Relaxed structures from a DFT study of Sn on Si's site at the Si core of the basal 90° Shockley partial in SiC (P63mc)

They can include metastable forms and reference structures, such as a clean host or a free molecule. Learned potentials proposed many of the starting structures, and made any amorphous part.

The defect in the dipole's cell (C448Si447Sn, charge -2), relaxed in r2SCAN:
896
Lattice="19.5527 -20.1928 -1.5565 17.7566 20.1928 1.5522 0 0 12.3107" pbc="T T T"
Si 8.974 -2.382 -0.185
C 8.89 -5.501 -0.063
C 17.582 -17.967 -0.017
Si 19.373 -17.341 -0.009
C 19.459 -15.448 -0.012
Si 15.945 -14.798 -0.013
Si 21.247 -14.826 -0.013
C 15.976 -12.905 -0.013
C 21.292 -12.921 -0.012
Si 14.212 -12.277 -0.014
Si 19.52 -12.29 -0.012
Si 24.858 -12.312 -0.019
C 14.207 -10.401 -0.014
C 19.523 -10.395 -0.011
C 24.867 -10.399 -0.013
Si 12.433 -9.789 -0.015
Si 17.746 -9.766 -0.011
Si 23.084 -9.758 -0.011
Si 28.432 -9.765 -0.015
C 12.413 -7.915 -0.019
C 17.72 -7.872 -0.01
C 23.073 -7.848 -0.008
C 28.442 -7.837 -0.007
Si 8.884 -7.35 -0.036
Si 14.173 -7.281 -0.012
Si 19.49 -7.241 -0.008
Si 24.854 -7.206 -0.007
Si 30.235 -7.212 -0.014
C 14.131 -5.404 -0.008
C 19.436 -5.35 -0.006
C 24.825 -5.298 0.001
C 30.264 -5.297 -0.018
Si 10.645 -4.884 -0.019
Si 5.409 -4.809 -0.022
Si 15.876 -4.746 -0.005
Si 21.202 -4.706 -0.006
Si 32.084 -4.696 -0.011
Si 26.616 -4.647 0.046
C 10.653 -3.053 -0.009
C 5.49 -2.925 -0.019
C 15.775 -2.856 0.002
C 21.086 -2.81 -0.008
C 32.17 -2.793 -0.016
Si 13.99 -2.251 0.004
Si 3.789 -2.234 0.01
Si 19.266 -2.196 -0.003
Si 24.64 -2.117 0.027
Si 30.383 -2.119 -0.024
C 13.781 -0.364 0.028
C 19.046 -0.311 0
C 24.189 -0.259 -0.016
C 36.014 -0.307 -0.009
C 26.555 -2.74 0.123
C 4.053 -0.345 0.07
Si 5.93 0.248 0.123
Si 11.987 0.232 0.072
Si 27.135 0.522 0.428
Si 9.401 0.209 1.202
C 8.072 -3.025 1.363
Si 25.045 0.538 1.433
C 8.963 2.097 1.413
C 20.234 -17.981 1.531
C 22.123 -15.466 1.529
C 16.81 -15.432 1.524
Si 23.923 -14.851 1.522
Si 18.589 -14.813 1.525
C 13.33 -12.883 1.526
C 18.631 -12.913 1.526
C 23.961 -12.938 1.522
Si 16.864 -12.284 1.525
Si 22.185 -12.297 1.526
C 11.551 -10.408 1.524
C 16.863 -10.398 1.526
C 22.193 -10.394 1.528
C 27.541 -10.412 1.524
Si 9.776 -9.803 1.522
Si 15.088 -9.777 1.526
Si 20.411 -9.762 1.528
Si 25.76 -9.758 1.527
C 9.766 -7.939 1.51
C 15.063 -7.892 1.525
C 20.39 -7.862 1.53
C 25.761 -7.837 1.532
Si 11.531 -7.322 1.525
Si 16.825 -7.256 1.529
Si 22.166 -7.228 1.531
Si 27.551 -7.199 1.54
C 6.257 -5.454 1.515
C 11.51 -5.461 1.529
C 16.773 -5.37 1.533
C 22.117 -5.332 1.534
Si 8.03 -4.873 1.457
Si 13.244 -4.784 1.53
Si 18.528 -4.725 1.533
Si 23.891 -4.679 1.538
Si 29.386 -4.666 1.536
C 2.89 -2.872 1.54
C 13.169 -2.894 1.542
C 18.413 -2.832 1.537
C 23.768 -2.786 1.543
C 29.458 -2.769 1.537
Si 6.372 -2.354 1.526
Si 11.397 -2.307 1.527
Si 16.611 -2.215 1.543
Si 21.933 -2.173 1.539
Si 33.124 -2.177 1.527
C 1.346 -0.318 1.548
C 21.665 -0.291 1.542
C 33.377 -0.288 1.502
Si 19.876 0.329 1.546
Si 35.171 0.336 1.522
Si 29.934 0.392 1.524
C 3.353 2.194 1.55
C 19.712 2.224 1.544
C 30.081 2.285 1.549
Si 5.178 2.797 1.541
Si 10.745 2.759 1.517
Si 16.146 2.822 1.546
Si 21.456 2.869 1.543
Si 31.86 2.89 1.537
C 5.25 4.699 1.536
C 10.687 4.661 1.531
C 16.064 4.713 1.543
C 21.39 4.754 1.546
C 31.924 4.778 1.539
Si 7.056 5.307 1.51
Si 12.466 5.315 1.539
Si 17.834 5.355 1.543
Si 23.141 5.408 1.55
Si 28.426 5.455 1.542
C 7.084 7.229 1.527
C 12.446 7.226 1.542
C 17.798 7.251 1.543
C 23.116 7.288 1.546
C 28.427 7.323 1.54
Si 10.656 7.852 1.539
Si 16.012 7.869 1.543
Si 21.34 7.89 1.544
Si 26.653 7.92 1.546
C 10.658 9.769 1.543
C 16.007 9.763 1.544
C 21.328 9.767 1.542
C 26.646 9.781 1.537
Si 14.228 10.4 1.544
Si 19.557 10.397 1.543
Si 24.869 10.386 1.539
C 14.252 12.305 1.547
C 19.572 12.287 1.544
C 24.867 12.253 1.534
Si 16.04 12.928 1.546
Si 21.347 12.901 1.542
C 16.098 14.82 1.549
C 21.39 14.781 1.543
Si 17.892 15.449 1.549
C 27.561 -5.287 1.555
Si 27.662 -2.109 1.614
C 11.152 -0.42 1.593
C 16.387 -0.33 1.56
Si 3.151 0.307 1.568
Si 14.566 0.286 1.585
C 14.374 2.179 1.551
C 24.895 2.395 1.555
Si 26.654 2.989 1.594
C 26.662 4.847 1.568
C 18.006 17.343 1.554
Si 16.259 17.994 1.551
C 28.164 -0.252 1.745
C 6.744 -0.521 1.759
C 8.276 -0.525 2.473
Si 8.808 -2.353 2.906
Si 8.884 -7.337 3.045
C 8.879 -5.477 3.02
Si 10.619 -4.828 3.049
Si 24.675 -2.121 3.048
C 30.826 -0.252 3.01
C 24.371 -0.239 3.012
Si 32.572 0.36 3.047
Si 7.937 2.723 2.972
C 7.955 4.643 3.027
C 17.579 -17.966 3.061
Si 19.369 -17.342 3.064
C 19.457 -15.448 3.065
Si 15.955 -14.786 3.063
Si 21.246 -14.824 3.066
C 15.983 -12.898 3.066
C 21.291 -12.92 3.064
Si 14.215 -12.278 3.066
Si 19.519 -12.289 3.066
Si 24.859 -12.314 3.059
C 14.209 -10.404 3.065
C 19.523 -10.395 3.067
C 24.868 -10.4 3.065
Si 12.436 -9.793 3.062
Si 17.745 -9.767 3.066
Si 23.085 -9.758 3.067
Si 28.433 -9.766 3.066
C 12.419 -7.924 3.058
C 17.719 -7.874 3.068
C 23.075 -7.847 3.069
C 28.444 -7.841 3.077
Si 14.175 -7.282 3.063
Si 19.489 -7.242 3.069
Si 24.857 -7.203 3.071
Si 30.235 -7.211 3.077
C 14.134 -5.405 3.065
C 19.434 -5.352 3.073
C 24.83 -5.294 3.072
C 30.266 -5.296 3.087
Si 5.409 -4.815 3.064
Si 15.876 -4.745 3.072
Si 21.199 -4.708 3.073
Si 32.09 -4.701 3.075
Si 26.621 -4.629 3.078
C 5.496 -2.94 3.072
C 10.576 -2.935 3.057
C 15.772 -2.852 3.08
C 21.077 -2.816 3.076
C 32.187 -2.807 3.078
C 26.569 -2.697 3.081
Si 3.785 -2.245 3.08
Si 13.981 -2.245 3.087
Si 19.262 -2.197 3.078
Si 30.417 -2.115 3.071
C 3.972 -0.35 3.109
C 13.696 -0.365 3.141
C 19.034 -0.313 3.079
C 36.011 -0.305 3.071
Si 5.761 0.246 3.145
Si 0.51 0.324 3.092
Si 17.238 0.312 3.089
Si 22.53 0.36 3.057
C 6.065 2.134 3.067
C 11.656 2.12 3.087
C 17.061 2.206 3.084
C 22.34 2.25 3.083
C 32.712 2.253 3.07
C 27.523 2.374 3.138
Si 2.485 2.829 3.09
Si 13.445 2.782 3.09
Si 18.815 2.845 3.081
Si 24.057 2.937 3.102
Si 34.491 2.871 3.074
Si 29.276 2.995 3.084
C 13.374 4.681 3.081
C 18.736 4.733 3.082
C 24.024 4.809 3.099
C 29.301 4.85 3.077
Si 9.756 5.277 3.065
Si 15.154 5.335 3.083
Si 20.496 5.376 3.083
Si 25.78 5.448 3.1
Si 31.075 5.434 3.078
C 9.762 7.207 3.076
C 15.123 7.238 3.082
C 20.461 7.265 3.082
C 25.769 7.316 3.087
Si 7.981 7.861 3.07
Si 13.333 7.858 3.083
Si 18.682 7.879 3.082
Si 23.994 7.907 3.084
Si 29.315 7.919 3.079
C 13.332 9.765 3.084
C 18.672 9.766 3.082
C 23.984 9.773 3.079
Si 11.553 10.415 3.083
Si 16.898 10.398 3.083
Si 22.211 10.393 3.081
C 11.57 12.338 3.087
C 16.919 12.295 3.084
C 22.217 12.272 3.08
Si 13.367 12.947 3.085
Si 18.699 12.919 3.084
Si 23.991 12.871 3.073
C 13.414 14.846 3.086
C 18.755 14.806 3.086
Si 20.539 15.429 3.084
Si 15.224 15.464 3.087
C 15.333 17.36 3.088
Si 18.912 17.982 3.093
Si 11.818 0.221 3.187
Si 27.877 0.559 3.441
Si 8.334 0.218 4.296
C 8.057 -3.004 4.496
Si 29.979 0.535 4.467
C 8.792 2.083 4.503
C 20.231 -17.978 4.605
Si 22.039 -17.356 4.611
C 22.122 -15.462 4.603
C 16.81 -15.435 4.603
Si 23.92 -14.852 4.597
Si 18.591 -14.81 4.606
C 13.327 -12.888 4.605
C 18.631 -12.912 4.605
C 23.961 -12.938 4.598
Si 16.865 -12.282 4.605
Si 22.185 -12.297 4.603
C 11.552 -10.407 4.601
C 16.863 -10.396 4.606
C 22.193 -10.394 4.605
C 27.54 -10.412 4.601
Si 9.776 -9.805 4.597
Si 15.088 -9.774 4.603
Si 20.411 -9.762 4.606
Si 25.761 -9.756 4.604
C 9.767 -7.942 4.583
C 15.063 -7.889 4.603
C 20.392 -7.86 4.608
C 25.761 -7.833 4.609
Si 11.53 -7.32 4.589
Si 16.825 -7.256 4.606
Si 22.17 -7.224 4.609
Si 27.545 -7.186 4.613
C 6.258 -5.46 4.597
C 11.508 -5.456 4.582
C 16.772 -5.37 4.61
C 22.124 -5.326 4.611
C 27.537 -5.254 4.625
Si 8.021 -4.864 4.556
Si 13.25 -4.796 4.604
Si 18.527 -4.725 4.612
Si 23.903 -4.672 4.61
Si 29.341 -4.61 4.611
C 2.892 -2.867 4.621
C 13.183 -2.917 4.614
C 18.411 -2.833 4.617
C 23.807 -2.769 4.604
C 29.341 -2.634 4.606
Si 11.416 -2.361 4.626
Si 6.375 -2.294 4.608
Si 16.612 -2.215 4.62
Si 21.947 -2.172 4.608
Si 33.137 -2.176 4.605
C 1.363 -0.319 4.639
C 16.399 -0.33 4.627
C 21.68 -0.292 4.589
C 33.38 -0.287 4.594
Si 14.591 0.288 4.642
Si 19.882 0.328 4.608
Si 35.172 0.338 4.611
Si 25.094 0.391 4.593
C 3.366 2.19 4.634
C 14.39 2.182 4.624
C 19.71 2.222 4.619
C 24.946 2.292 4.627
C 30.142 2.389 4.612
Si 10.675 2.685 4.598
Si 5.198 2.784 4.63
Si 16.153 2.825 4.623
Si 21.452 2.867 4.619
Si 31.896 2.935 4.613
C 10.654 4.62 4.611
C 5.257 4.689 4.615
C 16.069 4.715 4.621
C 21.388 4.754 4.621
C 26.659 4.841 4.639
C 31.943 4.808 4.615
Si 7.063 5.293 4.587
Si 12.449 5.295 4.618
Si 17.836 5.357 4.621
Si 23.135 5.421 4.626
Si 28.427 5.449 4.625
C 7.086 7.221 4.606
C 12.438 7.214 4.619
C 17.799 7.252 4.621
C 23.113 7.295 4.623
C 28.428 7.319 4.62
Si 10.654 7.851 4.616
Si 16.013 7.87 4.621
Si 21.338 7.893 4.621
Si 26.654 7.92 4.621
C 10.659 9.769 4.62
C 16.007 9.764 4.621
C 21.327 9.77 4.62
C 26.646 9.78 4.613
Si 14.229 10.402 4.621
Si 19.556 10.398 4.621
Si 24.87 10.388 4.616
C 14.252 12.308 4.623
C 19.571 12.286 4.622
C 24.868 12.258 4.611
Si 16.041 12.929 4.623
Si 21.346 12.9 4.62
C 16.098 14.821 4.625
C 21.389 14.779 4.621
Si 17.893 15.451 4.626
C 18.008 17.346 4.631
Si 16.258 17.995 4.628
Si 27.375 -2.066 4.667
C 6.59 -0.401 4.688
Si 3.178 0.302 4.665
Si 26.661 2.98 4.66
C 11.023 -0.533 4.836
C 26.861 -0.232 4.759
C 9.481 -0.552 5.513
Si 8.974 -2.382 5.97
C 30.698 -0.224 6.049
C 17.582 -17.966 6.137
Si 19.373 -17.341 6.146
C 19.459 -15.448 6.143
Si 15.947 -14.797 6.141
Si 21.247 -14.826 6.142
C 15.977 -12.904 6.142
C 21.292 -12.921 6.143
Si 14.214 -12.273 6.141
Si 19.52 -12.289 6.143
Si 24.858 -12.312 6.137
C 14.208 -10.399 6.141
C 19.523 -10.395 6.144
C 24.867 -10.398 6.142
Si 12.433 -9.788 6.14
Si 17.746 -9.766 6.144
Si 23.085 -9.757 6.144
Si 28.432 -9.764 6.141
C 12.412 -7.914 6.136
C 17.72 -7.872 6.145
C 23.075 -7.846 6.147
C 28.443 -7.836 6.148
Si 8.884 -7.35 6.12
Si 14.173 -7.281 6.143
Si 19.49 -7.241 6.147
Si 24.856 -7.202 6.148
Si 30.235 -7.211 6.139
C 8.89 -5.501 6.092
C 14.131 -5.404 6.147
C 19.436 -5.35 6.15
C 30.265 -5.298 6.134
Si 10.645 -4.884 6.136
Si 5.409 -4.809 6.134
Si 21.202 -4.706 6.149
Si 32.086 -4.695 6.143
C 10.653 -3.053 6.147
C 5.49 -2.925 6.137
C 21.086 -2.811 6.149
C 32.175 -2.793 6.135
Si 30.39 -2.113 6.122
C 24.229 -0.259 6.11
C 36.018 -0.307 6.146
Si 22.484 0.352 6.135
Si 32.527 0.37 6.11
C 11.682 2.123 6.143
C 32.705 2.255 6.148
Si 7.945 2.722 6.091
C 7.957 4.645 6.126
Si 9.757 5.283 6.145
Si 7.981 7.86 6.148
C 24.828 -5.291 6.154
Si 15.876 -4.746 6.15
Si 26.618 -4.629 6.181
C 15.775 -2.856 6.158
C 26.561 -2.705 6.231
Si 13.99 -2.251 6.16
Si 3.789 -2.234 6.165
Si 19.266 -2.196 6.153
Si 24.642 -2.116 6.17
C 13.781 -0.364 6.184
C 4.053 -0.345 6.226
C 19.049 -0.311 6.158
Si 11.987 0.231 6.227
Si 0.501 0.326 6.164
Si 17.236 0.311 6.169
C 6.097 2.141 6.183
C 17.06 2.205 6.164
C 22.337 2.249 6.153
C 27.505 2.368 6.209
Si 13.458 2.795 6.154
Si 18.817 2.842 6.161
Si 24.058 2.938 6.151
Si 34.486 2.865 6.152
Si 29.267 2.95 6.164
C 13.38 4.689 6.157
C 18.737 4.731 6.16
C 24.025 4.809 6.155
C 29.293 4.824 6.162
Si 15.157 5.338 6.157
Si 20.497 5.374 6.161
Si 31.068 5.423 6.155
Si 25.778 5.46 6.168
C 9.763 7.21 6.153
C 15.125 7.239 6.159
C 20.462 7.264 6.161
C 25.767 7.324 6.159
Si 13.334 7.857 6.157
Si 18.682 7.879 6.16
Si 23.992 7.91 6.16
Si 29.316 7.923 6.156
C 13.334 9.762 6.159
C 18.672 9.765 6.16
C 23.983 9.776 6.156
Si 11.555 10.41 6.16
Si 16.898 10.398 6.161
Si 22.211 10.394 6.158
C 11.576 12.326 6.164
C 16.919 12.296 6.162
C 22.217 12.272 6.157
Si 13.37 12.945 6.164
Si 18.7 12.919 6.161
Si 23.991 12.869 6.152
C 13.421 14.842 6.167
C 18.755 14.807 6.164
Si 20.54 15.432 6.163
Si 15.228 15.463 6.165
C 15.341 17.359 6.167
Si 18.915 17.982 6.174
Si 5.93 0.248 6.279
Si 27.158 0.545 6.458
Si 9.401 0.209 7.357
C 8.072 -3.025 7.518
Si 8.03 -4.873 7.612
C 33.376 -0.287 7.649
Si 29.966 0.384 7.622
Si 25.086 0.539 7.562
C 8.963 2.097 7.569
C 20.233 -17.981 7.686
C 22.122 -15.466 7.684
C 16.81 -15.432 7.679
Si 23.922 -14.85 7.678
Si 18.59 -14.812 7.68
C 13.334 -12.874 7.681
C 18.631 -12.912 7.682
C 23.961 -12.938 7.677
Si 16.865 -12.283 7.681
Si 22.185 -12.296 7.681
C 11.552 -10.406 7.68
C 16.863 -10.397 7.682
C 22.193 -10.393 7.683
C 27.54 -10.411 7.679
Si 9.775 -9.804 7.678
Si 15.088 -9.776 7.682
Si 20.411 -9.762 7.683
Si 25.76 -9.757 7.682
C 9.765 -7.94 7.666
C 15.063 -7.892 7.681
C 20.391 -7.861 7.685
C 25.761 -7.834 7.686
Si 11.531 -7.322 7.68
Si 16.826 -7.256 7.684
Si 22.168 -7.226 7.686
Si 27.549 -7.192 7.691
C 6.257 -5.454 7.671
C 11.51 -5.462 7.684
C 16.773 -5.37 7.688
C 22.12 -5.33 7.689
C 27.559 -5.273 7.701
Si 13.243 -4.784 7.685
Si 18.528 -4.725 7.689
Si 23.895 -4.676 7.691
Si 29.393 -4.672 7.69
C 2.889 -2.872 7.696
C 13.169 -2.895 7.698
C 18.414 -2.833 7.693
C 23.779 -2.781 7.695
C 29.472 -2.784 7.686
Si 6.372 -2.354 7.682
Si 11.397 -2.307 7.682
Si 16.611 -2.215 7.699
Si 21.941 -2.173 7.692
Si 33.124 -2.177 7.68
Si 27.676 -2.126 7.711
C 11.152 -0.42 7.748
C 1.345 -0.318 7.704
C 16.387 -0.33 7.716
C 21.688 -0.29 7.691
C 28.225 -0.317 7.653
Si 3.151 0.307 7.724
Si 14.566 0.286 7.74
Si 19.888 0.33 7.699
Si 35.17 0.337 7.674
C 3.353 2.194 7.705
C 14.375 2.179 7.706
C 19.717 2.223 7.698
C 30.08 2.285 7.7
C 24.907 2.393 7.702
Si 5.177 2.797 7.697
Si 10.745 2.759 7.673
Si 16.146 2.822 7.702
Si 21.462 2.867 7.696
Si 31.861 2.89 7.689
Si 26.649 3.033 7.729
C 5.25 4.699 7.692
C 10.687 4.661 7.686
C 16.065 4.713 7.699
C 21.394 4.753 7.7
C 31.926 4.78 7.694
C 26.657 4.881 7.709
Si 7.055 5.307 7.666
Si 12.466 5.315 7.695
Si 17.834 5.356 7.699
Si 23.146 5.407 7.704
Si 28.428 5.467 7.695
C 7.084 7.229 7.683
C 12.446 7.226 7.697
C 17.798 7.251 7.699
C 23.119 7.287 7.701
C 28.429 7.331 7.694
Si 10.656 7.852 7.694
Si 16.012 7.869 7.699
Si 21.341 7.889 7.699
Si 26.653 7.921 7.699
C 10.658 9.77 7.698
C 16.007 9.763 7.7
C 21.329 9.767 7.697
C 26.645 9.782 7.692
Si 14.228 10.4 7.7
Si 19.558 10.397 7.699
Si 24.869 10.387 7.694
C 14.252 12.305 7.702
C 19.572 12.287 7.7
C 24.867 12.254 7.69
Si 16.04 12.928 7.702
Si 21.347 12.901 7.697
C 16.098 14.82 7.704
C 21.39 14.781 7.698
Si 17.893 15.449 7.704
C 18.007 17.343 7.71
Si 16.26 17.994 7.706
C 6.743 -0.52 7.915
C 8.275 -0.525 8.628
Si 8.808 -2.353 9.061
Si 7.937 2.723 9.127
C 17.576 -17.966 9.217
Si 19.367 -17.343 9.22
C 19.456 -15.448 9.221
Si 15.957 -14.784 9.22
Si 21.245 -14.824 9.222
C 15.984 -12.897 9.222
C 21.29 -12.92 9.22
Si 14.216 -12.276 9.223
Si 19.519 -12.289 9.221
Si 24.859 -12.313 9.214
C 14.21 -10.402 9.222
C 19.523 -10.395 9.222
C 24.868 -10.399 9.22
Si 12.436 -9.793 9.219
Si 17.745 -9.767 9.222
Si 23.086 -9.757 9.222
Si 28.432 -9.764 9.22
C 12.419 -7.924 9.214
C 17.72 -7.873 9.223
C 23.076 -7.845 9.224
C 28.442 -7.836 9.23
Si 8.884 -7.337 9.2
Si 14.175 -7.282 9.219
Si 19.49 -7.241 9.224
Si 24.859 -7.2 9.226
Si 30.235 -7.213 9.233
C 8.879 -5.477 9.175
C 14.134 -5.405 9.22
C 19.436 -5.351 9.228
C 24.834 -5.289 9.227
C 30.266 -5.3 9.244
Si 5.409 -4.815 9.22
Si 10.619 -4.828 9.205
Si 15.876 -4.745 9.227
Si 21.202 -4.707 9.228
Si 32.089 -4.703 9.231
Si 26.625 -4.624 9.23
C 5.496 -2.94 9.228
C 10.576 -2.935 9.212
C 15.772 -2.853 9.235
C 21.083 -2.814 9.23
C 32.186 -2.808 9.233
C 26.584 -2.683 9.226
Si 3.785 -2.245 9.236
Si 13.981 -2.245 9.242
Si 19.265 -2.197 9.232
Si 24.687 -2.117 9.203
Si 30.414 -2.123 9.225
C 19.04 -0.313 9.23
C 30.824 -0.253 9.151
C 36.004 -0.305 9.227
C 24.407 -0.233 9.167
Si 0.506 0.325 9.248
Si 17.241 0.312 9.243
Si 22.547 0.362 9.21
Si 32.572 0.358 9.193
C 6.065 2.134 9.223
C 11.656 2.12 9.242
C 17.063 2.207 9.238
C 22.347 2.25 9.237
C 32.712 2.253 9.224
Si 2.485 2.829 9.246
Si 13.445 2.782 9.246
Si 18.818 2.845 9.235
Si 34.491 2.871 9.228
Si 29.286 3.026 9.234
C 7.955 4.644 9.182
C 13.374 4.681 9.236
C 18.738 4.733 9.236
C 29.313 4.873 9.232
Si 9.756 5.277 9.221
Si 15.154 5.335 9.238
Si 20.498 5.376 9.237
Si 31.083 5.446 9.233
C 9.762 7.207 9.231
C 15.123 7.238 9.238
C 20.463 7.265 9.237
C 25.77 7.321 9.244
Si 7.98 7.861 9.226
Si 13.333 7.859 9.238
Si 18.682 7.879 9.237
Si 23.994 7.908 9.24
Si 29.317 7.922 9.235
C 13.332 9.765 9.239
C 18.672 9.765 9.237
C 23.983 9.774 9.234
Si 11.553 10.416 9.238
Si 16.898 10.398 9.238
Si 22.211 10.393 9.236
C 11.57 12.338 9.242
C 16.919 12.295 9.24
C 22.217 12.272 9.235
Si 13.367 12.947 9.24
Si 18.699 12.919 9.239
Si 23.991 12.871 9.228
C 13.414 14.846 9.241
C 18.755 14.806 9.242
Si 20.539 15.429 9.24
Si 15.224 15.464 9.242
C 15.333 17.36 9.243
Si 18.912 17.982 9.249
C 3.972 -0.35 9.265
C 13.696 -0.365 9.296
Si 5.761 0.245 9.3
Si 11.818 0.221 9.343
C 27.509 2.537 9.278
Si 24.066 2.93 9.256
C 24.029 4.805 9.254
Si 25.781 5.455 9.257
Sn 27.837 0.49 9.575
Si 8.334 0.218 10.451
C 9.767 -7.942 10.739
Si 11.53 -7.32 10.744
C 11.508 -5.456 10.738
Si 8.021 -4.864 10.711
C 8.057 -3.004 10.651
C 21.684 -0.29 10.741
Si 30.053 0.532 10.664
C 8.792 2.083 10.658
Si 7.062 5.293 10.743
C 20.23 -17.978 10.76
Si 22.038 -17.357 10.766
C 22.122 -15.462 10.758
C 16.809 -15.435 10.759
Si 23.92 -14.852 10.752
Si 18.591 -14.811 10.761
C 13.326 -12.89 10.76
C 18.631 -12.912 10.761
C 23.961 -12.938 10.753
Si 16.865 -12.282 10.761
Si 22.185 -12.297 10.758
C 11.552 -10.408 10.758
C 16.863 -10.396 10.761
C 22.193 -10.394 10.76
C 27.54 -10.411 10.756
Si 9.776 -9.805 10.753
Si 15.089 -9.774 10.76
Si 20.412 -9.762 10.761
Si 25.761 -9.756 10.759
C 15.063 -7.889 10.759
C 20.393 -7.859 10.763
C 25.76 -7.833 10.765
Si 16.825 -7.255 10.762
Si 22.17 -7.223 10.764
Si 27.544 -7.185 10.769
C 6.258 -5.46 10.752
C 16.773 -5.37 10.765
C 22.127 -5.324 10.766
C 27.535 -5.252 10.784
Si 13.25 -4.796 10.759
Si 18.528 -4.725 10.767
Si 23.906 -4.67 10.766
Si 29.342 -4.614 10.769
C 2.892 -2.867 10.776
C 13.183 -2.917 10.769
C 18.412 -2.833 10.77
C 23.815 -2.764 10.761
C 29.337 -2.641 10.77
Si 11.416 -2.361 10.782
Si 6.375 -2.294 10.764
Si 16.613 -2.215 10.774
Si 21.952 -2.17 10.763
Si 33.131 -2.177 10.763
C 6.59 -0.401 10.843
C 1.361 -0.319 10.795
C 16.4 -0.33 10.78
C 33.363 -0.286 10.755
Si 3.177 0.302 10.82
Si 14.591 0.288 10.796
Si 19.883 0.329 10.76
Si 35.164 0.339 10.769
Si 25.07 0.376 10.797
C 3.366 2.189 10.789
C 14.39 2.182 10.779
C 19.711 2.222 10.773
C 24.946 2.285 10.792
C 30.145 2.392 10.767
Si 10.675 2.686 10.753
Si 5.198 2.784 10.786
Si 16.154 2.825 10.777
Si 21.454 2.868 10.773
Si 31.9 2.939 10.768
Si 26.649 3.003 10.83
C 10.654 4.62 10.766
C 5.257 4.689 10.771
C 16.069 4.715 10.775
C 21.39 4.755 10.776
C 31.946 4.812 10.77
C 26.654 4.859 10.811
Si 12.449 5.295 10.773
Si 17.837 5.357 10.775
Si 23.138 5.419 10.781
Si 28.427 5.453 10.783
C 7.086 7.222 10.761
C 12.438 7.214 10.774
C 17.799 7.252 10.776
C 23.114 7.294 10.778
C 28.429 7.322 10.776
Si 10.654 7.852 10.771
Si 16.013 7.87 10.776
Si 21.339 7.892 10.776
Si 26.653 7.919 10.781
C 10.658 9.77 10.775
C 16.007 9.764 10.777
C 21.327 9.769 10.775
C 26.645 9.779 10.77
Si 14.229 10.402 10.777
Si 19.556 10.397 10.776
Si 24.87 10.388 10.772
C 14.252 12.308 10.779
C 19.571 12.286 10.777
C 24.868 12.258 10.767
Si 16.04 12.929 10.779
Si 21.346 12.9 10.775
C 16.097 14.821 10.781
C 21.389 14.779 10.776
Si 17.892 15.451 10.781
C 18.006 17.347 10.787
Si 16.255 17.995 10.783
Si 27.354 -2.117 10.868
C 11.023 -0.533 10.992
C 26.756 -0.35 11.122
C 9.481 -0.552 11.668
Si 7.945 2.722 12.246
C 30.68 -0.23 12.254
Si 0.499 0.326 12.319
Si 17.235 0.311 12.323
Si 22.459 0.355 12.301
Si 32.521 0.368 12.287
C 6.097 2.141 12.338
C 11.682 2.123 12.298
C 17.059 2.205 12.319
C 22.33 2.252 12.311
C 32.702 2.254 12.306
Si 13.458 2.795 12.309
Si 18.816 2.842 12.315
Si 24.053 2.938 12.312
Si 29.264 2.94 12.323
Si 34.485 2.865 12.309
C 7.957 4.645 12.282
C 13.38 4.689 12.312
C 18.737 4.731 12.315
C 24.023 4.809 12.314
C 29.291 4.816 12.318
Si 9.757 5.283 12.301
Si 15.157 5.338 12.312
Si 20.497 5.374 12.315
Si 31.066 5.42 12.311
Si 25.777 5.456 12.338
C 9.763 7.21 12.308
C 15.125 7.239 12.314
C 20.462 7.264 12.315
C 25.767 7.321 12.324
Si 7.981 7.861 12.303
Si 13.334 7.857 12.312
Si 18.682 7.879 12.315
Si 23.992 7.909 12.318
Si 29.315 7.921 12.313
C 13.334 9.762 12.314
C 18.672 9.765 12.316
C 23.983 9.775 12.312
Si 11.555 10.41 12.315
Si 16.898 10.398 12.316
Si 22.211 10.393 12.313
C 11.575 12.326 12.32
C 16.919 12.296 12.317
C 22.217 12.272 12.313
Si 13.369 12.945 12.32
Si 18.699 12.919 12.317
Si 23.992 12.869 12.308
C 13.42 14.842 12.323
C 18.754 14.807 12.319
Si 20.539 15.432 12.318
Si 15.226 15.463 12.321
C 15.337 17.36 12.323
Si 18.914 17.982 12.329
C 27.502 2.337 12.369
